Relaxed structures: P41212 SiO2(001) on Fd-3m Y2Ti2O7(100)

2 cells of SiO2(001) on 1 of Y2Ti2O7(100), with [1-10] along [011]; the film is strained by +1.7% and +1.7% in the plane and −1.1% along its normal. The learned potential PET-MAD placed the film on the substrate, for up to three pairs of terminations. DFT then relaxed up to 6 Å on each side of the interface, with the rest of the substrate held and the rest of the film rigid, and the same atoms of each slab alone.

The interface (100 O, 22 Si, 16 Ti and 16 Y atoms), relaxed in r2SCAN+rVV10:
154
Lattice="7.1271 0 0 0 7.1271 0 0 0 56" pbc="T T F"
O 1.437 1.555 7.261
O 1.432 5.567 7.265
Y 1.88 3.56 8.187
Ti 1.342 7.125 8.176
O 6.942 0.001 9.308
O 0.252 3.563 9.516
O 2.249 1.294 9.591
O 2.248 5.834 9.594
O 3.549 3.562 10.007
Y 0.084 1.777 10.691
Y 0.085 5.354 10.689
Ti 3.37 1.833 10.868
Ti 3.372 5.287 10.865
O 3.602 0 11.64
O 5.123 2.097 11.826
O 5.124 5.031 11.825
O 0.037 -0.001 12.056
O 2.043 2.11 12.061
O 2.044 5.018 12.061
O 0.022 3.562 12.583
Y 5.338 0.001 13.197
Ti 5.426 3.565 13.172
Y 1.76 0 13.305
Ti 1.798 3.564 13.413
O 3.564 3.564 14.077
O 3.564 0 14.531
O 1.461 2.103 14.531
O 5.666 2.103 14.531
O 1.461 5.024 14.531
O 5.666 5.024 14.531
O 0 0 14.985
Ti 0 1.782 15.79
Y 3.564 1.782 15.79
Ti 0 5.345 15.79
Y 3.564 5.345 15.79
O 0 3.564 16.597
O 1.461 1.461 17.05
O 5.666 1.461 17.05
O 3.564 3.564 17.05
O 1.461 5.666 17.05
O 5.666 5.666 17.05
O 3.564 0 17.504
Ti 1.782 0 18.31
Ti 5.345 0 18.31
Y 1.782 3.564 18.31
Y 5.345 3.564 18.31
O 0 0 19.116
O 2.103 1.461 19.57
O 5.024 1.461 19.57
O 0 3.564 19.57
O 2.103 5.666 19.57
O 5.024 5.666 19.57
O 3.564 3.564 20.024
Y 0 1.782 20.83
Ti 3.564 1.782 20.83
Y 0 5.345 20.83
Ti 3.564 5.345 20.83
O 3.564 0 21.636
O 0 0 22.09
O 2.103 2.103 22.09
O 5.024 2.103 22.09
O 2.103 5.024 22.09
O 5.024 5.024 22.09
O 0 3.564 22.544
Ti 5.345 3.565 23.232
Y 5.32 7.12 23.321
Ti 1.835 3.52 23.429
Y 1.792 7.122 23.406
O 3.58 3.572 24.005
O 5.594 2.081 24.563
O 5.586 5.033 24.608
O 3.601 7.109 24.556
O 1.569 2.079 24.757
O 1.563 5.047 24.772
O 0.029 7.124 24.956
Ti 6.987 5.296 25.741
Ti 6.937 1.798 25.752
Y 3.584 5.275 25.887
Y 3.692 1.756 25.957
O 0.013 3.546 26.443
O 3.915 3.548 27.02
O 5.841 1.364 27.101
O 6.1 5.827 27.206
O 3.494 7.066 27.278
Y 5.729 3.601 28.392
Ti 4.961 6.932 28.418
O 4.719 5.461 29.259
O 5.168 1.337 29.614
O 0.314 3.65 29.602
Si 5.469 1.209 31.23
Si 0.548 3.407 31.158
O 2.033 2.83 31.475
O 6.028 6.843 31.475
O 6.543 2.333 31.675
O 0.402 4.758 32.04
O 4.101 1.365 32.065
Si 3.078 2.471 32.651
Si 6.776 6.026 32.658
O 3.968 3.741 33.1
O 0.708 7.058 33.296
O 5.75 5.544 33.803
O 2.296 1.907 33.942
Si 4.562 4.595 34.335
Si 1.073 0.986 34.456
O 6.96 1.932 34.871
O 3.379 5.556 34.863
O 5.108 3.655 35.541
O 1.539 0.147 35.747
Si 6.033 2.447 36.104
Si 2.469 6.011 36.104
O 5.091 1.217 36.559
O 1.527 4.781 36.559
O 6.959 2.911 37.343
O 3.395 6.474 37.343
Si 4.625 0.291 37.797
Si 1.062 3.854 37.797
O 2.295 2.916 38.252
O 5.859 6.479 38.252
O 4.159 1.216 39.036
O 0.595 4.78 39.036
Si 3.217 2.447 39.492
Si 6.781 6.011 39.492
O 0.594 0.115 39.948
O 4.158 3.679 39.948
O 2.291 1.983 40.731
O 5.854 5.547 40.731
Si 1.061 1.04 41.187
Si 4.625 4.603 41.187
O 6.956 1.979 41.643
O 3.392 5.543 41.643
O 1.528 0.115 42.426
O 5.091 3.678 42.426
Si 6.033 2.447 42.882
Si 2.469 6.011 42.882
O 5.091 1.217 43.337
O 1.527 4.781 43.337
O 6.94 2.93 44.13
O 3.376 6.494 44.13
Si 4.602 0.317 44.585
Si 1.038 3.88 44.585
O 2.247 2.946 45.092
O 5.81 6.51 45.092
O 4.133 1.268 45.797
O 0.569 4.832 45.797
Si 3.155 2.443 46.32
Si 6.719 6.006 46.32
O 0.458 0.135 46.857
O 4.021 3.698 46.857
O 2.26 1.831 47.52
O 5.823 5.394 47.52
Si 1.726 0.349 47.827
Si 5.29 3.913 47.827
O 5.913 2.858 48.71
O 2.349 6.421 48.71

The strained slab of P41212 SiO2(001) alone (44 O and 22 Si atoms), relaxed in r2SCAN+rVV10:
66
Lattice="7.1271 0 0 0 7.1271 0 0 0 33.6" pbc="T T F"
O 0.234 3.872 7.24
Si 0.584 3.523 8.671
O 2.051 2.886 9.103
O 5.974 6.778 9.216
Si 5.602 1.178 9.335
O 6.643 2.307 9.319
O 4.091 1.403 9.681
O 0.436 4.674 9.867
Si 3.041 2.536 10.279
Si 6.803 5.946 10.386
O 4.006 3.725 10.796
O 0.663 7.082 10.973
O 5.747 5.564 11.547
O 2.304 1.904 11.575
Si 4.561 4.592 12.036
Si 1.084 1.002 12.122
O 3.367 5.546 12.546
O 6.962 1.942 12.551
O 5.098 3.655 13.247
O 1.558 0.161 13.411
Si 6.034 2.451 13.79
Si 2.47 6.015 13.79
O 5.092 1.221 14.245
O 1.528 4.785 14.245
O 6.96 2.915 15.029
O 3.397 6.479 15.029
Si 4.627 0.295 15.483
Si 1.063 3.858 15.483
O 2.296 2.92 15.937
O 5.86 6.484 15.937
O 4.16 1.221 16.722
O 0.596 4.784 16.722
Si 3.218 2.452 17.178
Si 6.782 6.015 17.178
O 0.595 0.119 17.634
O 4.159 3.683 17.634
O 2.292 1.987 18.416
O 5.855 5.551 18.416
Si 1.062 1.044 18.872
Si 4.626 4.608 18.872
O 6.957 1.983 19.328
O 3.394 5.547 19.328
O 1.529 0.119 20.111
O 5.093 3.682 20.111
Si 6.034 2.451 20.567
Si 2.47 6.015 20.567
O 5.092 1.221 21.023
O 1.528 4.785 21.023
O 6.941 2.934 21.816
O 3.377 6.498 21.816
Si 4.603 0.321 22.27
Si 1.039 3.884 22.27
O 2.248 2.95 22.778
O 5.811 6.514 22.778
O 4.134 1.272 23.483
O 0.57 4.836 23.483
Si 3.157 2.447 24.006
Si 6.72 6.011 24.006
O 0.459 0.139 24.543
O 4.022 3.702 24.543
O 2.261 1.835 25.206
O 5.824 5.398 25.206
Si 1.727 0.353 25.513
Si 5.291 3.917 25.513
O 5.914 2.862 26.395
O 2.351 6.425 26.395

The interface (100 O, 22 Si, 16 Ti and 16 Y atoms), relaxed in r2SCAN+rVV10:
154
Lattice="7.1271 0 0 0 7.1271 0 0 0 56" pbc="T T F"
O 1.925 5.839 7.441
Y 2.168 3.989 8.694
Ti 1.789 7.102 8.696
O 2.769 1.557 9.18
O 0.155 0.417 9.306
O 0.303 3.689 9.604
O 4.84 6.044 9.743
O 2.008 5.826 9.973
O 3.584 3.689 10.332
Y 6.817 5.609 10.577
Ti 3.458 1.916 10.964
Y 7.096 2.03 10.973
Ti 3.726 5.542 11.015
O 3.562 0.151 11.879
O 2.003 2.161 12.001
O 5.071 2.2 11.953
O 7.112 0.076 12.129
O 5.132 5.122 12.2
O 2.234 5.06 12.349
O 7.118 3.546 12.765
Y 1.768 7.095 13.411
Y 5.387 0.023 13.469
Ti 5.38 3.6 13.476
Ti 1.793 3.687 13.451
O 3.564 3.564 14.255
O 3.564 0 14.709
O 1.461 2.103 14.709
O 5.666 2.103 14.709
O 1.461 5.024 14.709
O 5.666 5.024 14.709
O 0 0 15.162
Ti 0 1.782 15.969
Y 3.564 1.782 15.969
Ti 0 5.345 15.969
Y 3.564 5.345 15.969
O 0 3.564 16.775
O 1.461 1.461 17.229
O 5.666 1.461 17.229
O 3.564 3.564 17.229
O 1.461 5.666 17.229
O 5.666 5.666 17.229
O 3.564 0 17.682
Ti 1.782 0 18.488
Ti 5.345 0 18.488
Y 1.782 3.564 18.488
Y 5.345 3.564 18.488
O 0 0 19.294
O 2.103 1.461 19.748
O 5.024 1.461 19.748
O 0 3.564 19.748
O 2.103 5.666 19.748
O 5.024 5.666 19.748
O 3.564 3.564 20.202
Y 0 1.782 21.008
Ti 3.564 1.782 21.008
Y 0 5.345 21.008
Ti 3.564 5.345 21.008
O 3.564 0 21.814
O 0 0 22.268
O 2.103 2.103 22.268
O 5.024 2.103 22.268
O 2.103 5.024 22.268
O 5.024 5.024 22.268
O 0 3.564 22.722
Y 1.806 0.022 23.53
Y 5.321 0.043 23.533
Ti 1.791 3.546 23.476
Ti 5.353 3.435 23.554
O 3.55 3.581 24.241
O 1.527 2.088 24.738
O 3.561 0 24.755
O 5.641 2.1 24.788
O 5.602 5.046 24.88
O 1.494 5.056 24.919
O 7.106 7.106 25.188
Y 3.543 5.166 25.925
Ti 7.035 5.333 25.937
Ti 0.273 1.693 26.103
Y 3.508 1.771 26.199
O 0.097 3.585 26.608
O 1.552 1.273 27.175
O 4.049 3.607 27.297
O 3.788 6.86 27.35
O 5.846 1.467 27.474
O 6.31 5.711 27.754
Ti 5.21 0.008 28.304
Y 6.024 3.516 28.409
O 4.476 0.653 29.848
O 0.49 3.375 29.828
O 2.558 2.159 31.118
Si 1.385 3.336 31.145
Si 3.84 1.167 31.255
O 2.114 4.78 31.452
O 5.09 2.006 31.869
O 3.498 6.96 32.109
O 0.367 3.122 32.412
Si 2.781 5.616 32.672
Si 6.298 2.183 32.936
O 6.997 0.769 33.271
O 3.847 4.612 33.373
O 1.735 6.109 33.801
O 5.583 2.802 34.244
Si 0.595 7.05 34.436
Si 4.229 3.619 34.597
O 3.012 2.623 34.981
O 6.577 6.061 34.992
O 1.18 0.88 35.62
O 4.591 4.493 35.894
Si 2.066 2.112 36.217
Si 5.63 5.675 36.217
O 1.124 3.341 36.672
O 4.688 6.905 36.672
O 2.993 1.648 37.456
O 6.556 5.211 37.456
Si 4.223 0.705 37.91
Si 0.659 4.268 37.91
O 5.456 1.643 38.364
O 1.893 5.206 38.364
O 0.192 3.342 39.149
O 3.756 6.906 39.149
Si 6.378 2.111 39.605
Si 2.814 5.675 39.605
O 0.191 0.88 40.061
O 3.755 4.444 40.061
O 5.451 2.575 40.844
O 1.888 6.139 40.844
Si 4.222 3.519 41.3
Si 0.658 7.082 41.3
O 2.99 2.58 41.756
O 6.553 6.143 41.756
O 1.125 0.88 42.539
O 4.689 4.444 42.539
Si 2.066 2.112 42.995
Si 5.63 5.675 42.995
O 1.124 3.341 43.45
O 4.688 6.905 43.45
O 2.992 1.651 44.238
O 6.556 5.214 44.238
Si 4.211 0.69 44.692
Si 0.647 4.254 44.692
O 5.446 1.618 45.162
O 1.883 5.181 45.162
O 0.157 3.342 45.929
O 3.721 6.906 45.929
Si 6.343 2.129 46.408
Si 2.78 5.692 46.408
O 0.186 0.934 46.907
O 3.749 4.498 46.907
O 5.35 2.592 47.599
O 1.786 6.155 47.599
Si 3.866 3.165 47.792
Si 0.302 6.729 47.792
O 2.736 2.504 48.549
O 6.3 6.067 48.549

The strained slab of P41212 SiO2(001) alone (44 O and 22 Si atoms), relaxed in r2SCAN+rVV10:
66
Lattice="7.1271 0 0 0 7.1271 0 0 0 32" pbc="T T F"
O 1.027 2.961 6.621
Si 1.363 3.386 8.037
O 2.006 4.863 8.412
O 5.22 1.744 8.575
Si 3.718 1.297 8.697
O 2.566 2.313 8.732
O 3.527 6.899 8.973
O 0.193 3.304 9.225
Si 2.733 5.597 9.607
Si 6.332 2.177 9.722
O 0.018 0.86 10.163
O 3.838 4.636 10.288
O 1.807 6.183 10.794
O 5.432 2.662 10.98
Si 0.617 7.104 11.366
Si 4.223 3.614 11.47
O 2.998 2.644 11.892
O 6.565 6.138 11.895
O 1.172 0.903 12.582
O 4.691 4.452 12.758
Si 2.08 2.13 13.131
Si 5.643 5.694 13.131
O 1.137 3.36 13.586
O 4.701 6.924 13.586
O 3.006 1.666 14.37
O 6.57 5.23 14.37
Si 4.236 0.723 14.824
Si 0.672 4.287 14.824
O 5.469 1.661 15.278
O 1.906 5.225 15.278
O 0.206 3.361 16.063
O 3.769 6.924 16.063
Si 6.391 2.13 16.519
Si 2.828 5.693 16.519
O 0.205 0.899 16.975
O 3.768 4.462 16.975
O 5.465 2.594 17.758
O 1.901 6.158 17.758
Si 4.235 3.537 18.214
Si 0.672 7.101 18.214
O 3.003 2.598 18.669
O 6.566 6.162 18.669
O 1.138 0.899 19.453
O 4.702 4.463 19.453
Si 2.08 2.13 19.909
Si 5.643 5.694 19.909
O 1.137 3.36 20.364
O 4.701 6.924 20.364
O 3.005 1.669 21.152
O 6.569 5.233 21.152
Si 4.224 0.709 21.606
Si 0.66 4.272 21.606
O 5.46 1.636 22.076
O 1.896 5.2 22.076
O 0.171 3.361 22.843
O 3.734 6.924 22.843
Si 6.356 2.147 23.323
Si 2.793 5.711 23.323
O 0.199 0.953 23.821
O 3.763 4.517 23.821
O 5.363 2.611 24.513
O 1.799 6.174 24.513
Si 3.879 3.184 24.706
Si 0.315 6.747 24.706
O 2.749 2.522 25.463
O 6.313 6.086 25.463

The interface (100 O, 22 Si, 16 Ti and 16 Y atoms), relaxed in r2SCAN+rVV10:
154
Lattice="7.1271 0 0 0 7.1271 0 0 0 56" pbc="T T F"
O 1.437 1.555 7.59
O 1.432 5.567 7.594
Y 1.88 3.56 8.515
Ti 1.342 7.125 8.505
O 6.942 0.001 9.636
O 0.252 3.563 9.845
O 2.249 1.294 9.92
O 2.248 5.834 9.922
O 3.549 3.562 10.335
Y 0.084 1.777 11.02
Y 0.085 5.354 11.018
Ti 3.37 1.833 11.197
Ti 3.372 5.287 11.194
O 3.602 0 11.968
O 5.123 2.097 12.155
O 5.124 5.031 12.154
O 0.037 -0.001 12.385
O 2.043 2.11 12.39
O 2.044 5.018 12.39
O 0.022 3.562 12.912
Y 5.338 0.001 13.526
Ti 5.426 3.565 13.501
Y 1.76 0 13.633
Ti 1.798 3.564 13.741
O 3.564 3.564 14.405
O 3.564 0 14.859
O 1.461 2.103 14.859
O 5.666 2.103 14.859
O 1.461 5.024 14.859
O 5.666 5.024 14.859
O 0 0 15.313
Ti 0 1.782 16.119
Y 3.564 1.782 16.119
Ti 0 5.345 16.119
Y 3.564 5.345 16.119
O 0 3.564 16.925
O 1.461 1.461 17.379
O 5.666 1.461 17.379
O 3.564 3.564 17.379
O 1.461 5.666 17.379
O 5.666 5.666 17.379
O 3.564 0 17.833
Ti 1.782 0 18.639
Ti 5.345 0 18.639
Y 1.782 3.564 18.639
Y 5.345 3.564 18.639
O 0 0 19.445
O 2.103 1.461 19.899
O 5.024 1.461 19.899
O 0 3.564 19.899
O 2.103 5.666 19.899
O 5.024 5.666 19.899
O 3.564 3.564 20.353
Y 0 1.782 21.159
Ti 3.564 1.782 21.159
Y 0 5.345 21.159
Ti 3.564 5.345 21.159
O 3.564 0 21.965
O 0 0 22.419
O 2.103 2.103 22.419
O 5.024 2.103 22.419
O 2.103 5.024 22.419
O 5.024 5.024 22.419
O 0 3.564 22.872
Ti 5.342 3.559 23.561
Y 5.322 7.093 23.642
Y 1.789 7.121 23.734
Ti 1.813 3.573 23.76
O 3.58 3.549 24.347
O 3.606 7.09 24.848
O 5.644 2.066 24.851
O 5.591 5.014 24.965
O 1.547 2.047 25.055
O 1.534 4.985 25.126
O 0.042 7.072 25.346
Ti 6.967 1.767 26.047
Y 3.641 1.814 26.178
Y 3.604 5.275 26.238
Ti 6.918 5.284 26.186
O 0.017 3.496 26.815
O 5.776 1.277 27.332
O 4.017 3.534 27.332
O 3.33 0.013 27.459
O 5.93 5.74 27.627
Ti 4.72 0.078 28.664
Y 5.783 3.148 28.711
O 4.532 1.56 29.539
O 0.417 2.064 29.499
O 4.06 5.868 29.78
O 2.011 0.211 30.879
Si 0.794 1.346 30.883
Si 3.152 6.182 31.104
O 6.545 0.591 31.381
O 2.441 4.774 31.494
O 1.123 2.509 31.989
O 4.255 6.563 32.236
Si 5.712 0.021 32.645
Si 2.124 3.62 32.592
O 3.453 2.807 33.034
O 6.687 6.025 33.28
O 5.385 1.128 33.769
O 1.507 4.378 33.885
Si 4.31 2.219 34.269
Si 0.66 5.656 34.409
O 5.229 3.431 34.791
O 1.627 6.896 34.811
O 3.36 1.628 35.451
O 6.977 5.223 35.728
Si 2.142 0.727 36.043
Si 5.705 4.29 36.043
O 0.912 1.669 36.498
O 4.475 5.232 36.498
O 6.169 3.364 37.282
O 2.606 6.928 37.282
Si 7.113 2.134 37.736
Si 3.549 5.698 37.736
O 6.174 0.901 38.19
O 2.611 4.464 38.19
O 0.911 2.601 38.975
O 4.475 6.164 38.975
Si 2.142 3.542 39.431
Si 5.706 7.106 39.431
O 3.373 2.602 39.886
O 6.937 6.165 39.886
O 5.241 0.905 40.669
O 1.678 4.469 40.669
Si 4.298 2.135 41.125
Si 0.735 5.698 41.125
O 5.237 3.367 41.581
O 1.674 6.931 41.581
O 3.373 1.668 42.364
O 6.936 5.231 42.364
Si 2.142 0.727 42.82
Si 5.705 4.29 42.82
O 0.912 1.669 43.276
O 4.475 5.232 43.276
O 6.166 3.365 44.064
O 2.603 6.928 44.064
Si 0 2.146 44.517
Si 3.563 5.71 44.517
O 6.199 0.91 44.987
O 2.636 4.474 44.987
O 0.911 2.635 45.755
O 4.475 6.199 45.755
Si 5.688 0.013 46.234
Si 2.124 3.577 46.234
O 3.319 2.607 46.733
O 6.883 6.171 46.733
O 5.225 1.007 47.425
O 1.661 4.571 47.425
Si 4.652 2.491 47.617
Si 1.088 6.055 47.617
O 1.75 0.057 48.375
O 5.313 3.621 48.375
